Relaxed structures: amorphous Zn57Si30Ge13 oxide

A learned potential made each cell by melting and quenching, and DFT then relaxed it at 0 K.

A cell of the glass, with its volume free (Ge5O57Si12Zn23), relaxed in r2SCAN+rVV10:
97
Lattice="10.7369 0 0 0 10.7369 0 0 0 10.7369" pbc="T T T"
Ge 5.328 1.823 0.173
Si 5.101 4.77 0.228
O 5.029 9.123 0.2
O 6 3.423 0.383
O 3.537 4.502 0.54
O 0.866 6.072 0.54
O 8.484 1.602 0.776
Zn 2.481 2.916 0.801
O 9.133 4.624 1.015
O 8.076 7.649 1.088
O 2.531 9.179 1.085
Ge 9.893 0.656 1.198
Zn 6.058 7.794 1.218
O 5.556 5.916 1.304
Zn 0.973 7.93 1.262
O 5.298 1.055 1.777
O 9.702 9.885 2.034
Zn 3.216 10.723 2.131
O 2.176 1.617 2.232
Zn 8.514 3.088 2.156
Zn 8.732 5.999 2.262
O 10.323 1.788 2.545
O 6.745 2.926 2.932
Zn 4.299 5.762 2.866
O 2.565 4.983 2.952
O 6.275 8.472 3.034
Zn 8.168 8.856 2.995
O 0.925 8.119 3.147
Si 5.83 1.641 3.296
Si 1.017 1.79 3.359
O 4.177 10.127 3.546
O 9.254 7.225 3.604
O 8.603 4.555 3.708
Zn 0.007 9.826 3.76
O 4.012 7.463 3.873
Si 4.938 8.808 3.943
O 6.922 0.6 3.997
O 1.006 3.182 4.141
Zn 6.792 4.473 4.148
O 4.619 2.043 4.245
Si 1.714 4.635 4.221
Si 0.027 7.249 4.167
O 1.052 0.56 4.44
O 5.124 5.073 4.538
O 0.467 5.699 4.454
O 8.956 9.677 4.611
Ge 8.064 0.229 5.283
Zn 4.296 3.501 5.351
Zn 9.421 4.895 5.392
Zn 3.772 6.51 5.516
O 0.185 8.108 5.525
O 5.382 9.046 5.509
O 2.534 4.601 5.642
O 9.41 1.231 5.931
Zn 0.746 0.659 6.389
O 10.318 3.552 6.597
O 7.584 2.914 6.744
O 2.563 7.905 6.666
O 7.101 10.665 6.737
O 8.977 6.072 6.752
Si 5.569 10.012 6.776
Si 1.006 8.226 6.92
Si 9.121 2.513 6.983
O 4.672 0.611 7.095
Zn 1.497 3.809 7.226
O 4.598 6.155 7.182
O 4.666 3.455 7.32
Zn 6.025 2.066 7.466
O 0.717 9.756 7.467
O 1.64 1.823 7.735
O 0.345 7.184 7.981
Zn 3.951 7.788 8.032
Si 4.3 4.851 8.076
Si 9.64 6.383 8.147
O 5.458 9.021 8.055
Zn 3.301 0.964 8.479
O 9.397 1.93 8.483
O 2.699 4.752 8.492
O 10.066 5.042 9.027
O 8.603 7.251 9.071
Zn 0.438 2.07 9.285
O 2.896 9.948 9.342
O 5.211 5.167 9.4
Zn 0.888 9.827 9.441
O 6.226 1.123 9.528
Zn 6.252 9.784 9.593
Zn 8.198 1.102 9.674
O 3.28 7.452 9.872
O 8.111 9.854 10.02
Zn 2.419 5.74 10.165
O 3.674 1.776 10.32
Ge 8.911 8.336 10.403
O 10.636 8.55 10.507
Si 3.449 8.939 10.511
O 0.272 0.591 10.572
O 0.79 3.376 10.646
Ge 10.515 4.815 10.71

A cell of the glass, with its volume free (Ge6O59Si12Zn23), relaxed in r2SCAN+rVV10:
100
Lattice="10.8306 0 0 0 10.8306 0 0 0 10.8306" pbc="T T T"
O 3.915 0.801 0.288
Zn 5.577 2.145 0.292
O 7.372 3.764 0.44
Zn 4.122 6.959 0.562
Si 0.146 1.723 0.728
O 9.923 5.616 0.685
O 10.774 8.212 0.797
Ge 1.692 8.396 0.826
O 7.919 9.824 0.751
O 10.097 0.443 1.114
O 10.138 3.048 1.122
Zn 7.292 7.981 1.059
O 4.763 5.206 1.253
O 1.948 10.067 1.284
Si 2.782 0.625 1.4
O 1.619 1.785 1.428
Zn 0.738 4.489 1.376
O 5.299 8.15 1.593
Si 8.671 10.81 1.741
O 2.423 7.12 1.789
Zn 8.227 3.067 2.03
O 7.721 1.228 2.15
O 5.153 2.716 2.104
Si 4.85 4.267 2.54
O 8.205 7.185 2.554
Zn 9.427 5.801 2.668
O 3.493 0.684 2.897
Zn 5.765 1.039 2.972
O 0.386 5.122 3.132
Si 5.071 8.673 3.128
O 9.136 10.022 3.125
O 6.049 9.958 3.318
O 3.399 4.547 3.357
Zn 1.958 6.265 3.413
O 3.48 9.032 3.538
O 8.547 4.171 3.572
O 5.989 4.649 3.63
O 1.28 10.719 3.933
Si 2.893 10.481 4.028
Zn 7.531 7.545 4.223
O 5.486 7.587 4.242
Ge 10.528 10.061 4.231
O 0.09 8.364 4.483
Si 7.33 4.532 4.585
Zn 7.655 10.404 4.71
O 6.641 1.142 4.774
O 4.5 2.539 4.945
Zn 0.332 4.324 4.935
Ge 3.346 3.859 5.035
O 9.656 0.09 5.448
O 1.812 3.218 5.388
O 7.407 5.943 5.351
O 1.412 6.203 5.379
O 3.447 10.712 5.527
Si 5.915 2.215 5.696
Zn 5.519 6.334 5.702
O 7.857 8.768 5.699
O 6.932 3.475 5.769
Ge 0.546 7.612 6.01
O 9.703 4.37 6.115
O 4.077 5.095 6.056
Zn 3.88 9.172 6.6
Zn 2.916 6.364 6.983
O 9.919 7.606 6.982
O 1.931 8.214 6.962
Zn 3.601 1.111 7.144
O 5.489 1.715 7.165
O 4.716 7.532 7.184
Si 8.428 8.299 7.153
Zn 9.919 10.81 7.302
O 10.519 1.967 7.521
Ge 9.631 3.542 7.587
O 7.375 7.245 7.811
O 8.6 9.659 8.08
O 3.674 10.277 8.193
O 0.843 10.692 8.192
O 2.373 2.16 8.251
O 2.15 5.212 8.261
Si 0.94 1.463 8.499
Zn 6.503 2.459 8.64
O 8.215 3.318 8.569
Ge 5.843 7.573 8.62
Zn 2.061 9.264 8.72
O 10.522 4.321 8.958
Zn 3.194 3.737 9.247
Si 0.968 5.297 9.35
O 0.261 6.752 9.543
O 5.956 9.05 9.496
O 4.998 3.388 9.628
O 5.23 6.391 9.731
Zn 7.606 10.133 9.709
Zn 4.801 10.615 9.697
O 6.461 0.918 9.86
O 0.414 1.725 9.984
O 2.653 8.199 10.202
Zn 9.018 4.106 10.377
O 8.476 7.469 10.356
O 1.745 4.591 10.611
Zn 5.989 4.846 10.563
Si 9.965 7.073 10.738

A cell of the glass, with its volume free (Ge5O60Si13Zn24), relaxed in r2SCAN+rVV10:
102
Lattice="10.9566 0 0 0 10.9566 0 0 0 10.9566" pbc="T T T"
O 9.497 6.254 0.098
Ge 2.901 3.824 0.211
O 7.113 4.376 0.277
Zn 6.351 9.45 0.374
Zn 0.998 6.417 0.49
O 7.11 7.69 0.547
O 4.594 3.268 0.627
Zn 7.981 0.794 0.754
O 10.547 3.374 0.762
O 0.1 10.196 0.86
O 1.793 8.119 1.013
Ge 8.564 7.111 1.306
O 2.098 3.23 1.683
O 6.232 10.715 1.744
Zn 4.293 10.766 1.873
Si 0.537 3.739 2.047
O 0.628 5.378 2.115
O 9.598 8.304 2.089
Si 10.179 9.843 2.164
O 8.914 10.846 2.212
Zn 6.947 4.512 2.318
O 3.48 6.521 2.538
Ge 2.643 8.066 2.47
O 6.729 2.55 2.607
Zn 4.62 2.826 2.558
O 7.999 6.084 2.644
O 3.792 9.261 3.033
O 3.901 1.202 3.225
O 5.102 4.597 3.153
Zn 7.369 10.485 3.341
O 0.077 3.158 3.465
O 0.19 10.022 3.47
Si 4.254 5.817 3.761
Zn 1.129 5.879 3.893
O 1.539 7.838 3.923
Zn 7.13 7.126 3.989
Si 6.94 2.412 4.223
O 6.862 9.003 4.415
O 7.776 1.065 4.588
O 7.717 3.794 4.645
Zn 9.792 3.881 4.641
O 5.221 6.837 4.557
Zn 4.878 8.864 4.649
O 2.954 5.317 4.712
Si 0.613 9.017 4.678
Si 4.084 1.399 4.847
O 10.432 5.764 4.82
O 5.483 2.272 4.965
O 10.175 8.338 5.153
O 2.919 2.2 5.54
O 4.285 10.879 5.573
O 8.142 6.782 5.727
Si 9.8 6.895 5.789
O 1.442 9.581 5.923
Zn 7.714 4.825 6.3
Zn 7.922 0.636 6.422
Zn 1.348 2.25 6.412
Zn 7.233 8.485 6.375
Ge 2.91 5.151 6.503
O 9.517 4.01 6.584
O 5.332 8.922 6.758
O 1.518 4.195 6.921
O 4.461 4.507 6.973
O 8.438 9.866 7.11
Si 4.926 10.468 7.051
O 10.765 1.77 7.249
O 6.11 0.54 7.337
O 2.642 6.694 7.254
O 10.337 6.784 7.302
Zn 1.966 8.521 7.341
Si 9.612 2.808 7.673
O 8.209 2.026 7.785
O 6.913 5.207 7.894
Zn 0.281 5.152 8.043
Si 5.406 4.853 8.257
O 3.904 10.597 8.353
O 8.014 7.761 8.786
Ge 8.41 9.47 8.812
Zn 6.888 1.194 8.952
O 10.017 3.648 9.062
O 5.435 3.486 9.185
O 4.84 6.075 9.153
O 2.578 8.581 9.174
Zn 2.853 6.598 9.321
Zn 9.978 7.207 9.255
O 0.743 6.329 9.524
O 10.069 9.401 9.493
O 0.946 0.476 9.612
Zn 6.347 7.165 9.656
Si 3.786 9.531 9.675
Zn 2.743 1.021 9.888
O 2.258 2.839 9.865
O 7.388 10.4 9.858
O 5.114 8.718 10.022
Zn 0.186 2.347 10.122
Si 10.663 10.717 10.341
O 9.557 0.946 10.449
O 6.677 1.843 10.719
Si 6.01 3.299 10.692
Zn 9.107 4.349 10.752
O 3.589 10.62 10.913
O 2.821 5.5 10.952

A cell of the glass, with its volume free (Ge5O57Si12Zn23), relaxed in r2SCAN+rVV10:
97
Lattice="10.669 0 0 0 10.669 0 0 0 10.669" pbc="T T T"
Ge 9.226 5.736 0.049
Ge 6.225 0.806 0.233
O 5.423 8.09 0.229
O 2.211 4.607 0.28
O 5.031 4.811 0.275
O 3.19 9.545 0.308
Zn 1.75 8.188 0.397
O 7.643 10.385 0.425
Ge 3.642 3.769 0.636
O 8.615 7.289 0.613
Zn 4.821 6.499 1.214
O 2.954 7.006 1.415
Si 10.201 3.308 1.465
Zn 8.848 0.584 1.58
O 9.741 4.927 1.577
O 5.275 0.759 1.71
Zn 9.657 8.368 1.894
Zn 3.607 10.527 1.884
O 9.023 2.381 2.086
O 3.633 3.182 2.361
O 0.821 3.366 2.408
O 0.882 8.034 2.436
O 10.073 10.217 2.495
Si 2.238 7.222 2.847
Zn 5.28 2.228 2.973
O 4.979 5.697 3.051
O 2.428 0.362 3.2
O 6.666 3.547 3.157
Zn 1.91 2.141 3.281
Zn 0.051 5.117 3.434
O 8.405 8.377 3.468
O 7.568 5.957 3.567
Zn 1.037 9.811 3.556
O 1.91 5.864 3.672
O 3.102 8.324 3.703
Zn 3.455 4.658 3.79
Si 6.285 5.008 3.756
O 7.512 0.603 4.035
Zn 8.208 2.65 4.012
O 5.345 9.663 4.192
Zn 9.019 10.063 4.234
Si 8.352 7.086 4.413
O 9.865 3.696 4.593
O 9.86 6.485 4.628
O 5.199 1.575 4.844
Si 6.165 0.25 4.907
Si 4.094 8.874 4.888
O 1.298 2.181 5.224
O 0.064 9.416 5.213
O 5.958 4.794 5.327
O 3.454 3.836 5.553
Si 0.223 3.271 5.752
O 7.619 7.478 5.827
O 4.476 7.656 5.856
O 3.327 9.869 5.915
O 7.651 2.596 6.029
O 9.297 0.523 6.201
Zn 5.679 3.018 6.155
Zn 2.391 0.907 6.269
O 1.039 4.658 6.278
Zn 0.065 6.483 6.261
Zn 5.103 5.983 6.538
O 6.399 10.494 6.485
Si 10.539 10.131 6.674
Si 2.632 4.473 6.777
Si 8.761 1.908 6.944
O 10.089 2.854 7.11
O 3.287 5.81 7.334
Zn 2.978 7.773 7.293
O 1.067 0.156 7.399
O 1.096 7.503 7.492
Zn 4.7 10.239 7.452
Ge 7.61 7.133 7.563
O 3.754 1.246 7.669
O 9.683 9.208 7.742
O 9.292 6.651 7.844
Zn 7.823 10.208 7.892
O 6.413 5.954 7.973
O 5.155 3.406 8.068
O 2.454 3.459 8.103
O 8.294 1.396 8.406
Si 3.839 2.569 8.556
O 7.238 8.523 8.58
O 4.033 8.708 8.573
Ge 10.5 7.781 8.701
Zn 6.185 4.518 9.394
Zn 1.005 4.195 9.6
O 5.358 10.492 9.699
O 0.046 5.982 9.772
Zn 8.504 2.703 9.868
O 8.1 4.685 9.911
Si 4.47 9.13 10.06
O 3.777 2.369 10.174
O 0.199 8.645 10.159
O 6.73 2.393 10.537
O 10.35 2.968 10.535
Zn 7.305 8.496 10.549

A cell of the glass, with its volume free (Ge5O57Si12Zn23), relaxed in r2SCAN+rVV10:
97
Lattice="10.5569 0 0 0 10.5569 0 0 0 10.5569" pbc="T T T"
Si 8.093 5.809 0.108
O 3.326 7.906 0.222
O 1.066 0.734 0.265
Ge 9.935 8.123 0.504
Zn 6.795 8.901 0.527
Si 1.521 4.324 0.567
O 2.341 5.697 0.666
O 8.944 1.768 0.775
O 9.047 9.549 0.923
Zn 7.212 2.611 0.959
O 7.252 4.699 0.97
O 2.415 3.051 1.062
O 1.006 8.19 1.104
O 3.464 0.76 1.233
O 9.128 6.638 1.216
Si 2.044 1.474 1.356
Si 2.327 7.202 1.421
O 0.155 4.252 1.471
O 6.061 7.482 1.828
Zn 5.831 5.685 1.854
Zn 9.869 0.441 1.971
O 5.832 9.879 1.983
O 5.784 2.462 2.168
Zn 4.844 0.821 2.627
O 1.059 1.376 2.644
O 3.457 7.557 2.644
Zn 10.121 5.776 2.741
O 1.432 6.447 2.828
Ge 4.985 8.54 2.841
O 4.561 4.696 2.909
Zn 0.416 3.1 3.084
Si 5.464 3.439 3.405
Zn 2.998 5.406 3.704
O 3.88 9.998 3.707
O 9.728 10.139 3.735
O 8.075 1.924 3.897
O 6.834 4.169 3.928
O 9.52 4.157 3.861
O 1.788 3.903 4.212
O 4.706 2.409 4.413
Zn 1.582 7.511 4.426
Si 8.192 3.451 4.48
O 5.46 8.039 4.499
Ge 8.531 0.42 4.703
O 10.374 6.52 4.873
O 8.021 7.639 4.854
O 7.028 10.136 4.98
Zn 2.796 2.614 5.115
Si 3.23 10.104 5.211
O 2.198 0.842 5.322
Si 6.731 8.541 5.341
Zn 0.496 10.303 5.34
Zn 0.616 4.822 5.485
O 2.069 8.959 5.465
O 2.576 6.078 5.584
Si 9.304 7.333 5.8
O 9.587 0.928 5.995
Zn 5.106 1.479 6.081
O 8.197 3.586 6.086
O 5.412 5.296 6.243
O 4.386 10.276 6.321
O 9.969 8.695 6.381
Zn 7.265 5.237 6.653
O 3.867 2.99 6.815
O 6.672 8.395 6.952
O 0.444 3.806 7.088
O 8.799 6.376 7.06
Zn 9.572 2.399 7.22
Si 4.739 4.299 7.291
Ge 2.821 6.457 7.275
O 6.399 1.291 7.431
O 3.756 7.811 7.844
O 1.208 6.651 7.911
Zn 5.938 9.942 7.914
Zn 0.468 8.473 7.958
Zn 2.098 3.301 8.095
O 3.502 5.03 8.135
O 6.034 3.831 8.201
Zn 10.353 5.374 8.305
Zn 7.928 7.969 8.469
O 10.458 0.833 8.562
Si 6.717 2.377 8.586
O 8.327 2.44 8.781
O 2.598 1.574 8.892
O 1.809 9.583 8.878
Si 1.342 0.599 9.215
O 9.801 7.898 9.337
Ge 3.383 8.74 9.293
O 7.392 9.714 9.349
O 4.622 9.93 9.36
O 0.975 3.969 9.633
O 9.029 4.979 9.639
Zn 8.779 0.428 9.726
O 6.034 1.972 10.002
O 7.198 6.935 9.958
Zn 4.297 1.154 10.06
Zn 9.666 3.238 10.295

A cell of the glass, with its volume free (Ge6O59Si12Zn23), relaxed in r2SCAN+rVV10:
100
Lattice="10.834 0 0 0 10.834 0 0 0 10.834" pbc="T T T"
O 3.947 6.137 0.14
Zn 4.3 10.605 0.188
Zn 1.961 1.969 0.366
O 8.888 8.272 0.367
Zn 0.835 5.268 0.5
Ge 8.185 6.614 0.545
Si 9.714 0.792 0.604
O 1.538 7.111 0.565
Si 3.095 7.468 0.62
Ge 9.349 3.654 0.95
O 6.064 10.408 0.922
O 7.888 4.658 1.011
O 6.554 7.143 0.995
O 8.737 2.025 1.06
O 4.614 3.778 1.182
O 9.803 6.177 1.355
O 0.073 3.799 1.731
Zn 6.518 3.705 1.831
O 9.923 10.715 1.933
O 2.771 1.979 2.118
O 3.527 7.854 2.113
O 5.636 1.901 2.35
Si 4.143 2.698 2.383
Ge 5.864 0.091 2.707
O 0.144 8.381 2.692
O 4.108 10.523 2.668
Ge 10.031 6.94 2.934
Zn 6.691 7.821 2.888
Si 10.762 9.951 3.081
O 1.447 10.523 3.056
O 7.098 9.762 3.228
O 6.47 4.833 3.428
O 8.751 3.416 3.6
Zn 10.659 3.825 3.681
O 8.479 7.348 3.657
Si 3.679 7.591 3.701
O 4.035 3.487 3.797
Si 2.892 10.402 3.752
O 0.002 5.786 3.931
O 5.235 7.283 4.018
O 2.905 6.302 4.27
Si 7.537 4.08 4.386
Zn 4.771 5.211 4.435
O 3.109 8.934 4.454
O 10.036 10.098 4.521
O 5.781 0.551 4.682
Zn 8.065 10.206 4.834
Zn 2.848 2.526 4.892
O 2.955 0.573 5.034
O 0.981 3.141 5.034
O 6.599 3.083 5.268
Zn 1.295 6.301 5.31
O 8.088 5.157 5.501
Zn 8.898 7.244 5.548
Si 6.44 1.576 5.802
O 7.973 1.012 6.011
O 10.688 7.454 6.247
Zn 4.624 10.461 6.331
O 4.519 5.333 6.364
Zn 10.481 9.309 6.374
O 8.227 9.101 6.514
Zn 9.567 1.597 6.737
Si 1.107 3.471 6.673
O 5.562 8.761 6.65
Zn 1.832 0.61 6.787
O 1.364 5.051 6.857
Zn 4.213 7.315 6.864
O 2.481 2.541 6.981
O 5.445 1.428 7.066
Si 7.842 5.317 7.099
O 7.4 6.879 7.128
O 0.017 0.127 7.189
O 2.488 7.764 7.394
Si 6.984 8.477 7.414
O 10.693 2.84 7.455
O 9.319 5.073 7.668
O 3.287 10.64 7.742
O 6.79 4.322 7.79
Ge 5.157 4.965 7.936
Zn 0.982 6.749 7.882
Zn 3.943 1.669 8.393
O 5.077 6.562 8.603
Zn 2.593 9.142 8.747
O 6.835 8.81 9
O 4.43 3.837 9.105
Si 9.592 5.275 9.24
Zn 10.747 10.823 9.152
O 0.788 9.169 9.392
O 0.053 6.219 9.477
O 8.245 6.068 9.706
O 9.842 3.93 10.092
Zn 5.6 7.605 10.11
O 9 0.034 10.193
O 3.511 1.251 10.218
O 3.739 8.659 10.485
Ge 3.726 4.435 10.622
Zn 10.741 8.084 10.64
O 0.291 1.21 10.747
O 2.087 3.947 10.652
Zn 7.579 9.664 10.694
